Relaxed point defects in GaN (F-43m)

Each is one defect in a periodic cell, named by the atoms that it adds and removes. Nearby atoms may have rearranged, and its site needn't be the most stable one. Unless it was free, the lattice is the bulk crystal's, which may come from another functional.

One interstitial Cl atom (ClGa27N27, atomic moments summing to 0.7 μB), loosely relaxed in r2SCAN:
55
Lattice="-6.7466 0 6.7466 0 6.7466 6.7466 -6.7466 6.7466 0" pbc="T T T"
Cl -6.45 7.045 1.174
Ga -6.733 4.496 2.267
Ga -8.998 6.76 2.268
N -3.371 3.375 3.355
N -5.581 5.64 3.397
N -7.855 7.911 3.398
Ga -4.484 0.018 4.478
Ga -2.265 2.239 4.488
Ga -6.728 2.263 4.477
Ga -8.971 4.522 4.518
Ga -4.507 4.482 4.488
Ga -0.025 4.485 4.469
Ga -2.261 6.723 4.467
Ga -6.718 6.775 4.511
N -5.614 3.37 5.622
N -3.418 5.612 5.598
N -7.842 5.65 5.64
N -10.122 7.878 5.623
N -5.592 7.901 5.632
N -7.881 10.073 5.6
Ga -0.462 6.286 6.122
Ga -8.955 2.253 6.746
Ga -4.42 2.325 6.705
Ga -11.24 4.539 6.745
Ga -6.715 4.513 6.747
Ga -2.292 4.455 6.688
Ga -8.979 6.778 6.747
Ga -4.478 6.756 6.741
Ga -6.736 9.014 6.742
N -7.833 3.38 7.877
N -5.591 5.632 7.875
N -10.111 5.66 7.877
N -7.86 7.903 7.875
N -3.344 7.88 7.863
N -10.093 10.147 7.889
N -5.613 10.149 7.863
N -8.012 12.229 7.933
N -11.991 8.247 8.194
Ga -9 4.493 8.96
Ga -6.732 6.76 8.971
Ga -8.959 9.04 9.012
Ga -4.489 9.004 8.965
Ga -11.201 11.28 9.013
Ga -6.737 2.433 9.139
Ga -11.059 6.757 9.138
N -7.873 5.621 10.045
N -5.607 7.886 10.099
N -7.844 10.15 10.143
N -10.091 12.394 10.144
N -10.037 7.938 10.196
N -12.303 10.201 10.197
Ga -11.197 9.043 11.291
N -7.915 7.957 12.27
N -12.283 12.327 12.272
N -10.082 10.158 12.415

One interstitial Ni atom (Ga27N27Ni, charge +2, atomic moments summing to 1.8 μB), loosely relaxed in r2SCAN:
55
Lattice="-6.7466 0 6.7466 0 6.7466 6.7466 -6.7466 6.7466 0" pbc="T T T"
Ga -0.014 0.014 0.009
Ga -2.214 2.211 0.008
Ga -4.504 4.503 0.125
Ga -2.211 0.013 2.215
Ga -4.481 2.247 2.243
Ga -0.013 2.209 2.216
Ga -6.727 4.493 2.241
Ga -2.247 4.48 2.243
Ga -4.496 6.725 2.241
N -3.362 3.361 3.369
N -5.612 5.61 3.371
N -7.86 7.859 3.378
Ga -4.495 0.149 4.5
Ga -6.728 2.241 4.497
Ga -8.793 4.497 4.493
Ga -4.486 4.484 4.491
Ga -0.149 4.497 4.502
Ga -6.732 6.729 4.489
Ga -2.242 6.726 4.497
Ga -4.497 8.789 4.493
Ga -8.99 8.99 4.49
N -5.611 3.363 5.62
N -7.835 5.632 5.646
N -3.364 5.609 5.619
N -5.634 7.832 5.646
N -10.094 7.882 5.639
N -7.882 10.094 5.639
Ga -6.732 4.478 6.74
Ga -4.479 6.73 6.74
Ga -11.241 8.985 6.736
Ga -8.986 11.239 6.736
Ga -8.981 6.745 6.751
Ga -6.746 8.979 6.751
N -5.635 5.634 7.849
N -7.863 3.364 7.865
N -10.099 5.625 7.879
N -12.355 7.859 7.867
N -7.864 7.863 7.869
N -3.365 7.861 7.865
N -10.092 10.09 7.85
N -5.626 10.098 7.878
N -7.861 12.354 7.867
Ga -4.489 4.491 8.798
Ga -6.749 6.748 8.987
Ga -8.979 8.977 8.987
N -7.884 5.628 10.096
N -10.095 7.836 10.097
N -5.629 7.884 10.096
N -12.396 10.101 10.13
N -7.839 10.093 10.097
N -10.103 12.394 10.131
Ni -11.172 11.166 11.154
N -7.864 7.862 12.353
N -10.112 10.111 12.379
N -12.373 12.376 12.36

One interstitial Ni atom (Ga27N27Ni, charge +4), loosely relaxed in r2SCAN:
55
Lattice="-6.7466 0 6.7466 0 6.7466 6.7466 -6.7466 6.7466 0" pbc="T T T"
Ga -6.746 6.745 0.002
Ga -2.218 0.021 2.212
Ga -0.015 2.218 2.212
Ga -6.731 4.523 2.213
Ga -4.528 6.72 2.214
Ga -4.485 2.261 2.253
Ga -2.261 4.482 2.253
N -3.373 3.372 3.379
N -5.622 5.615 3.389
N -7.871 7.874 3.389
Ga -4.524 0.017 4.526
Ga -6.736 2.22 4.526
Ga -2.259 2.262 4.495
Ga -4.488 4.481 4.495
Ga -0.008 4.521 4.527
Ga -6.746 6.745 4.484
Ga -2.222 6.722 4.525
Ga -8.829 4.668 4.63
Ga -4.656 8.813 4.628
N -5.619 3.379 5.636
N -3.383 5.61 5.636
N -10.11 7.879 5.635
N -7.874 10.11 5.636
N -7.803 5.69 5.698
N -5.69 7.802 5.697
Ga -6.748 4.476 6.748
Ga -9.019 6.744 6.749
Ga -4.475 6.748 6.747
Ga -6.745 9.014 6.749
Ga -11.273 8.966 6.756
Ga -8.967 11.269 6.756
N -5.696 5.697 7.808
N -7.803 7.799 7.813
N -7.878 3.373 7.867
N -10.119 5.609 7.867
N -12.374 7.861 7.874
N -3.374 7.88 7.867
N -5.614 10.117 7.867
N -7.865 12.375 7.874
N -10.121 10.12 7.997
Ga -4.656 4.668 8.853
Ga -8.842 8.824 8.866
Ga -6.748 6.747 9.027
N -7.871 5.609 10.116
N -10.127 7.918 10.131
N -5.619 7.878 10.116
N -12.292 10.112 10.129
Ni -10.127 10.127 10.125
N -7.942 10.125 10.129
N -10.113 12.312 10.131
N -10.121 10.12 12.247
N -7.864 7.858 12.372
N -12.376 12.378 12.373
Ga -8.971 8.97 13.475
Ga -11.268 11.266 13.475

One interstitial Ni atom (Ga27N27Ni), relaxed in r2SCAN:
55
Lattice="-6.7466 0 6.7466 0 6.7466 6.7466 -6.7466 6.7466 0" pbc="T T T"
Ga -0.018 0.017 0.02
Ga -2.217 2.216 0.015
Ga -4.491 4.491 0.073
Ga -2.221 0.008 2.224
Ga -0.009 2.22 2.224
N -3.36 3.36 3.365
N -5.61 5.609 3.366
N -7.86 7.858 3.371
Ga -4.49 0.062 4.49
Ga -8.92 4.488 4.487
Ga -4.485 4.484 4.49
Ga -0.065 4.489 4.491
Ga -6.736 6.734 4.487
Ga -4.489 8.914 4.488
Ga -8.983 8.981 4.488
N -5.611 3.358 5.615
N -7.847 5.617 5.621
N -3.359 5.61 5.615
N -5.618 7.844 5.621
N -10.099 7.873 5.622
N -7.874 10.098 5.622
Ga -6.737 4.481 6.739
Ga -8.986 6.731 6.734
Ga -4.482 6.735 6.739
Ga -11.236 8.98 6.742
Ga -6.731 8.986 6.734
Ga -8.981 11.234 6.742
N -5.619 5.619 7.848
N -7.86 3.364 7.866
N -10.1 5.619 7.88
N -12.358 7.861 7.869
N -7.859 7.859 7.858
N -3.364 7.859 7.865
N -10.1 10.099 7.851
N -5.62 10.099 7.88
N -7.862 12.356 7.868
Ga -4.487 4.487 8.922
Ga -8.983 4.483 8.986
Ga -11.236 6.737 8.986
Ga -6.735 6.735 8.982
Ga -8.983 8.982 8.984
Ga -4.484 8.982 8.986
Ga -6.738 11.234 8.987
N -12.4 10.061 10.043
N -10.066 12.402 10.049
N -7.875 5.621 10.099
N -10.1 7.846 10.102
N -5.621 7.874 10.099
N -7.849 10.1 10.103
Ga -8.981 6.738 11.238
Ga -6.739 8.98 11.238
Ni -11.259 11.235 11.319
N -7.863 7.862 12.363
N -10.039 10.04 12.401
N -12.432 12.441 12.409

One interstitial Ni atom (Ga27N27Ni, charge +1, atomic moments summing to 0.9 μB), loosely relaxed in r2SCAN:
55
Lattice="-6.7466 0 6.7466 0 6.7466 6.7466 -6.7466 6.7466 0" pbc="T T T"
Ga -0.013 0.013 0.019
Ga -2.231 2.224 0.018
Ga -4.508 4.506 0.111
Ga -2.229 0.016 2.214
Ga -4.488 2.24 2.248
Ga -0.018 2.223 2.215
Ga -6.735 4.493 2.242
Ga -2.24 4.486 2.249
Ga -4.493 6.732 2.243
N -3.363 3.362 3.37
N -5.613 5.611 3.37
N -7.864 7.86 3.369
Ga -4.503 0.091 4.501
Ga -6.734 2.234 4.501
Ga -8.842 4.494 4.473
Ga -4.487 4.485 4.493
Ga -0.081 4.499 4.501
Ga -6.739 6.736 4.484
Ga -2.234 6.73 4.501
Ga -4.498 8.839 4.472
Ga -8.985 8.986 4.49
N -5.612 3.361 5.62
N -7.843 5.625 5.63
N -3.363 5.61 5.619
N -5.627 7.84 5.63
N -10.099 7.872 5.629
N -7.869 10.099 5.627
Ga -6.74 4.48 6.737
Ga -8.984 6.739 6.746
Ga -4.483 6.736 6.737
Ga -11.238 8.978 6.735
Ga -6.74 8.982 6.746
Ga -8.978 11.237 6.734
N -5.631 5.628 7.845
N -10.091 10.091 7.842
N -7.867 3.37 7.864
N -10.098 5.627 7.886
N -12.357 7.865 7.872
N -7.861 7.86 7.865
N -3.375 7.864 7.865
N -5.629 10.097 7.886
N -7.867 12.357 7.872
Ga -4.491 4.481 8.836
Ga -6.742 6.741 8.988
Ga -8.981 8.979 8.987
N -7.871 5.624 10.108
N -10.091 7.835 10.102
N -5.629 7.874 10.106
N -12.412 10.08 10.09
N -7.838 10.09 10.1
N -10.09 12.42 10.092
Ni -11.136 11.141 11.141
N -7.869 7.867 12.368
N -10.104 10.102 12.434
N -12.385 12.391 12.405

One interstitial Ni atom (Ga27N27Ni, charge +3, atomic moments summing to 2.7 μB), relaxed in r2SCAN:
55
Lattice="-6.7466 0 6.7466 0 6.7466 6.7466 -6.7466 6.7466 0" pbc="T T T"
Ga -0.021 0.02 0.023
Ga -2.212 2.211 0.02
Ga -4.491 4.49 0.177
Ga -2.207 0.022 2.21
Ga -4.482 2.247 2.248
Ga -0.024 2.206 2.21
Ga -6.725 4.488 2.25
Ga -2.248 4.482 2.249
Ga -4.491 6.723 2.249
N -3.362 3.361 3.369
N -5.611 5.609 3.37
N -7.86 7.858 3.382
Ga -4.499 0.187 4.499
Ga -6.729 2.243 4.497
Ga -2.247 2.245 4.489
Ga -8.785 4.479 4.497
Ga -4.486 4.484 4.491
Ga -0.19 4.498 4.499
Ga -6.726 6.725 4.49
Ga -2.245 6.727 4.497
Ga -4.48 8.785 4.497
N -5.611 3.361 5.618
N -7.84 5.63 5.637
N -3.362 5.609 5.618
N -5.63 7.84 5.637
N -10.09 7.877 5.637
N -7.879 10.088 5.637
Ga -4.492 2.241 6.731
Ga -6.73 4.482 6.731
Ga -2.244 4.489 6.731
Ga -4.481 6.729 6.731
Ga -8.977 6.742 6.751
Ga -6.743 8.975 6.751
N -5.636 5.636 7.842
N -10.088 10.085 7.845
N -7.862 3.372 7.865
N -10.092 5.628 7.885
N -12.351 7.858 7.868
N -7.862 7.861 7.862
N -3.371 7.861 7.865
N -5.629 10.089 7.885
N -7.86 12.347 7.868
Ga -4.489 4.488 8.774
Ga -6.749 6.749 8.978
Ga -8.974 8.972 8.981
N -7.883 5.634 10.092
N -10.089 7.838 10.094
N -5.634 7.881 10.092
N -12.357 10.119 10.13
N -7.839 10.086 10.094
N -10.117 12.353 10.13
Ni -11.233 11.231 11.195
N -12.34 12.336 12.349
N -7.862 7.861 12.359
N -10.132 10.134 12.351

One interstitial Co atom (CoGa27N27, charge +3, atomic moments summing to 3.6 μB), loosely relaxed in r2SCAN:
55
Lattice="-6.7466 0 6.7466 0 6.7466 6.7466 -6.7466 6.7466 0" pbc="T T T"
Ga -2.229 2.208 0.023
Ga -4.509 4.487 0.184
Ga -2.225 0.023 2.207
Ga -0.044 2.206 2.212
Ga -2.272 4.481 2.247
Ga -4.518 6.726 2.248
N -3.386 3.361 3.367
N -5.637 5.608 3.367
N -7.883 7.86 3.38
Ga -4.517 0.195 4.495
Ga -2.27 2.244 4.485
Ga -8.792 4.479 4.493
Ga -4.513 4.483 4.489
Ga -0.225 4.497 4.494
Ga -6.75 6.727 4.484
Ga -2.271 6.73 4.497
Ga -4.5 8.782 4.497
N -5.637 3.36 5.615
N -7.863 5.632 5.64
N -3.387 5.608 5.614
N -5.653 7.839 5.636
N -10.113 7.88 5.638
N -7.902 10.088 5.637
Ga -4.519 2.242 6.732
Ga -6.753 4.477 6.734
Ga -2.269 4.492 6.732
Ga -4.503 6.729 6.729
Ga -6.766 8.974 6.75
Ga -9.002 6.744 6.752
Ga -0.045 6.764 6.77
N -5.658 5.636 7.841
N -10.11 10.082 7.842
N -7.884 3.371 7.868
N -10.115 5.631 7.886
N -12.374 7.859 7.866
N -7.884 7.859 7.86
N -3.394 7.859 7.863
N -5.651 10.087 7.883
N -7.883 12.346 7.865
Ga -4.509 4.488 8.769
Ga -6.771 6.749 8.976
Ga -8.997 8.969 8.977
Ga -4.504 8.991 8.993
Ga -6.75 11.235 8.991
N -7.907 5.636 10.091
N -10.113 7.838 10.091
N -5.656 7.881 10.09
N -12.375 10.125 10.131
N -7.861 10.082 10.091
N -10.133 12.345 10.13
Ga -6.753 8.985 11.244
Co -11.254 11.236 11.2
N -7.885 7.858 12.356
N -10.149 10.127 12.352
N -12.36 12.343 12.352

One interstitial Co atom (CoGa27N27, charge +1, atomic moments summing to 1.9 μB), loosely relaxed in r2SCAN:
55
Lattice="-6.7466 0 6.7466 0 6.7466 6.7466 -6.7466 6.7466 0" pbc="T T T"
Ga -0.013 0.012 0.003
Ga -2.199 2.198 0.036
Ga -4.53 4.528 0.161
Ga -2.23 0.01 2.22
Ga -0.01 2.23 2.22
Ga -2.237 4.484 2.246
Ga -4.497 6.736 2.238
N -3.364 3.363 3.365
N -5.614 5.612 3.364
N -7.862 7.862 3.366
Ga -8.817 4.535 4.441
Ga -4.537 8.814 4.441
Ga -4.498 0.086 4.484
Ga -4.488 4.486 4.489
Ga -0.087 4.498 4.484
Ga -6.738 6.736 4.48
Ga -8.987 8.987 4.486
N -5.616 3.364 5.613
N -7.838 5.635 5.628
N -3.365 5.613 5.613
N -5.636 7.835 5.628
N -10.105 7.872 5.62
N -7.872 10.104 5.62
Ga -4.492 2.241 6.734
Ga -6.736 4.484 6.738
Ga -8.988 6.743 6.737
Ga -4.484 6.734 6.738
Ga -6.744 8.986 6.737
Ga -8.988 11.237 6.734
N -5.632 5.631 7.842
N -10.106 10.104 7.85
N -7.86 3.37 7.867
N -10.095 5.633 7.891
N -12.36 7.863 7.863
N -7.868 7.866 7.856
N -3.371 7.858 7.867
N -5.634 10.094 7.891
N -7.864 12.358 7.863
Ga -4.497 4.497 8.884
Ga -6.747 6.746 8.975
Ga -8.988 8.986 8.977
Ga -4.485 8.981 8.993
Ga -6.738 11.241 8.985
N -7.878 5.631 10.097
N -10.097 7.835 10.089
N -5.632 7.877 10.097
N -12.402 10.122 10.069
N -7.838 10.094 10.089
N -10.121 12.402 10.07
Ga -8.985 6.734 11.24
Ga -6.736 8.983 11.24
Co -11.072 11.07 11.39
N -7.863 7.861 12.358
N -10.043 10.04 12.438
N -12.398 12.399 12.365

One interstitial Co atom (CoGa27N27, charge -1), loosely relaxed in r2SCAN:
55
Lattice="-6.7466 0 6.7466 0 6.7466 6.7466 -6.7466 6.7466 0" pbc="T T T"
Ga -0.029 2.243 2.259
Ga -4.477 2.267 2.27
Ga -6.732 4.522 2.276
Ga -4.504 6.719 2.261
Ga -8.967 6.76 2.273
N -3.351 3.392 3.395
N -5.616 5.621 3.407
N -7.87 7.876 3.406
Ga -6.726 2.268 4.524
Ga -8.995 4.498 4.519
Ga -4.477 4.516 4.523
Ga -11.224 6.766 4.524
Ga -6.709 6.783 4.519
Ga -8.975 9.013 4.523
Ga -4.471 9.005 4.671
N -5.604 3.395 5.642
N -7.853 5.641 5.638
N -3.349 5.65 5.63
N -10.097 7.888 5.642
N -7.838 10.139 5.63
N -5.617 7.874 5.71
Ga -2.205 4.537 6.726
Ga -8.965 2.258 6.776
Ga -11.234 4.526 6.777
Ga -6.727 4.517 6.771
Ga -8.976 6.766 6.773
Ga -4.467 6.754 6.774
Ga -11.224 9.014 6.76
Ga -6.736 9.022 6.777
N -12.403 7.834 7.792
N -10.048 10.196 7.797
N -7.866 3.39 7.875
N -10.103 5.628 7.878
N -5.6 5.657 7.874
N -7.838 7.893 7.88
N -3.347 7.883 7.899
N -5.608 10.143 7.901
N -7.85 12.386 7.887
Ga -8.97 4.522 9.009
Ga -4.451 4.572 9.005
Ga -6.731 6.759 9.01
Ga -8.927 9.038 9.012
Co -11.223 9.018 9.331
N -7.85 5.64 10.131
N -9.964 7.75 10.081
N -5.602 7.889 10.142
N -12.489 10.288 10.056
N -7.831 10.154 10.155
N -10.084 12.411 10.153
Ga -6.739 4.53 11.253
Ga -8.955 6.746 11.256
N -7.861 7.888 12.378
N -12.35 12.376 12.377
N -10.085 10.153 12.457
Ga -6.749 6.741 13.472

One interstitial Co atom (CoGa27N27, atomic moments summing to 1 μB), loosely relaxed in r2SCAN:
55
Lattice="-6.7466 0 6.7466 0 6.7466 6.7466 -6.7466 6.7466 0" pbc="T T T"
Ga -0.113 2.226 2.258
Ga -4.473 2.268 2.269
Ga -6.734 4.511 2.274
Ga -4.481 6.666 2.287
Ga -8.973 6.757 2.268
N -3.351 3.395 3.398
N -5.619 5.613 3.414
N -7.89 7.867 3.418
Ga -6.723 2.267 4.513
Ga -8.981 4.509 4.517
Ga -4.474 4.513 4.527
Ga -11.216 6.766 4.514
Ga -6.722 6.771 4.518
Ga -8.979 9.02 4.529
Ga -4.455 8.944 4.686
N -5.607 3.397 5.637
N -7.854 5.635 5.642
N -3.346 5.656 5.629
N -10.089 7.885 5.636
N -7.832 10.145 5.628
N -5.63 7.863 5.705
Ga -4.458 2.283 6.721
Ga -2.189 4.552 6.727
Ga -13.459 6.75 6.746
Ga -8.965 2.253 6.768
Ga -11.226 4.514 6.771
Ga -6.727 4.516 6.766
Ga -8.975 6.761 6.765
Ga -4.468 6.757 6.773
Ga -6.739 9.023 6.779
N -12.334 7.846 7.825
N -10.04 10.199 7.81
N -7.872 3.394 7.877
N -10.09 5.62 7.882
N -5.61 5.666 7.863
N -7.848 7.887 7.88
N -3.346 7.885 7.894
N -5.603 10.14 7.898
N -7.832 12.399 7.891
Ga -8.971 4.518 9.019
Ga -4.444 4.613 8.971
Ga -6.727 6.769 9.007
Ga -8.941 9.032 8.991
Co -11.414 9.009 9.284
N -7.845 5.644 10.128
N -10.006 7.812 10.126
N -5.597 7.889 10.138
N -7.85 10.14 10.145
N -12.412 10.314 10.099
N -10.078 12.402 10.146
Ga -6.735 4.553 11.271
Ga -8.94 6.748 11.266
N -7.838 7.886 12.39
N -10.084 10.135 12.421
N -12.331 12.384 12.386

One interstitial Co atom (CoGa27N27, charge +2, atomic moments summing to 2.8 μB), loosely relaxed in r2SCAN:
55
Lattice="-6.7466 0 6.7466 0 6.7466 6.7466 -6.7466 6.7466 0" pbc="T T T"
Ga -4.509 4.487 0.157
Ga -0.036 2.214 2.217
Ga -2.266 4.479 2.245
Ga -4.517 6.73 2.245
N -3.387 3.36 3.366
N -5.636 5.609 3.366
N -7.883 7.86 3.372
Ga -4.514 0.167 4.496
Ga -2.265 2.241 4.484
Ga -8.828 4.482 4.498
Ga -4.513 4.484 4.488
Ga -0.188 4.494 4.498
Ga -6.755 6.731 4.484
Ga -2.266 6.729 4.497
Ga -4.503 8.809 4.498
N -5.636 3.361 5.616
N -7.861 5.631 5.637
N -3.388 5.608 5.615
N -5.652 7.839 5.634
N -10.114 7.882 5.636
N -7.904 10.089 5.634
Ga -4.517 2.239 6.735
Ga -6.757 4.479 6.735
Ga -2.264 4.491 6.732
Ga -9.002 6.741 6.748
Ga -4.504 6.732 6.732
Ga -6.766 8.976 6.746
Ga -0.037 6.758 6.763
Ga -2.237 8.96 6.762
N -5.657 5.634 7.841
N -10.11 10.086 7.841
N -7.883 3.367 7.865
N -10.115 5.628 7.887
N -12.377 7.859 7.865
N -7.884 7.859 7.863
N -3.391 7.859 7.863
N -5.652 10.09 7.884
N -7.884 12.35 7.863
Ga -4.507 4.49 8.791
Ga -6.769 6.745 8.98
Ga -2.234 6.762 8.96
Ga -8.999 8.973 8.981
Ga -4.505 8.987 8.99
Ga -6.756 11.237 8.99
N -7.905 5.63 10.095
N -10.113 7.838 10.096
N -5.655 7.881 10.095
N -12.389 10.099 10.11
N -7.863 10.087 10.095
N -10.119 12.371 10.11
Ga -6.757 8.986 11.244
Co -11.255 11.234 11.192
N -7.885 7.858 12.357
N -10.128 10.108 12.375
N -12.382 12.361 12.375

One interstitial Co atom (CoGa27N27, charge +4, atomic moments summing to 4.5 μB), relaxed in r2SCAN:
55
Lattice="-6.7466 0 6.7466 0 6.7466 6.7466 -6.7466 6.7466 0" pbc="T T T"
Ga -0.051 0.028 0.03
Ga -2.222 2.199 0.03
Ga -4.509 4.487 0.226
Ga -2.221 0.028 2.2
Ga -0.05 2.2 2.201
Ga -2.27 4.479 2.249
Ga -4.519 6.726 2.249
N -3.386 3.361 3.367
N -5.636 5.609 3.367
N -7.883 7.86 3.379
Ga -4.506 0.219 4.479
Ga -2.271 2.246 4.482
Ga -8.778 4.491 4.48
Ga -4.512 4.484 4.489
Ga -0.241 4.484 4.479
Ga -6.75 6.725 4.482
Ga -2.269 6.727 4.498
Ga -4.513 8.754 4.479
N -5.636 3.361 5.615
N -7.865 5.634 5.64
N -3.387 5.608 5.613
N -5.656 7.84 5.638
N -10.11 7.879 5.64
N -7.901 10.086 5.638
Ga -4.52 2.246 6.73
Ga -6.751 4.477 6.729
Ga -2.27 4.494 6.728
Ga -4.5 6.726 6.728
Ga -8.996 6.748 6.753
Ga -6.77 8.972 6.751
N -5.66 5.637 7.841
N -10.107 10.082 7.843
N -7.885 3.374 7.865
N -10.11 5.635 7.888
N -12.37 7.858 7.865
N -7.883 7.86 7.861
N -3.396 7.86 7.863
N -5.656 10.085 7.886
N -7.882 12.344 7.863
Ga -4.509 4.487 8.759
Ga -6.773 6.751 8.972
Ga -8.994 8.969 8.973
Ga -4.502 8.991 8.995
Ga -6.752 11.239 8.995
N -7.905 5.638 10.089
N -10.107 7.836 10.089
N -5.66 7.883 10.09
N -12.356 10.135 10.143
N -7.862 10.082 10.091
N -10.155 12.332 10.143
Ga -6.753 8.989 11.246
Co -11.256 11.234 11.25
N -10.161 10.14 12.339
N -12.351 12.327 12.339
N -7.885 7.858 12.354
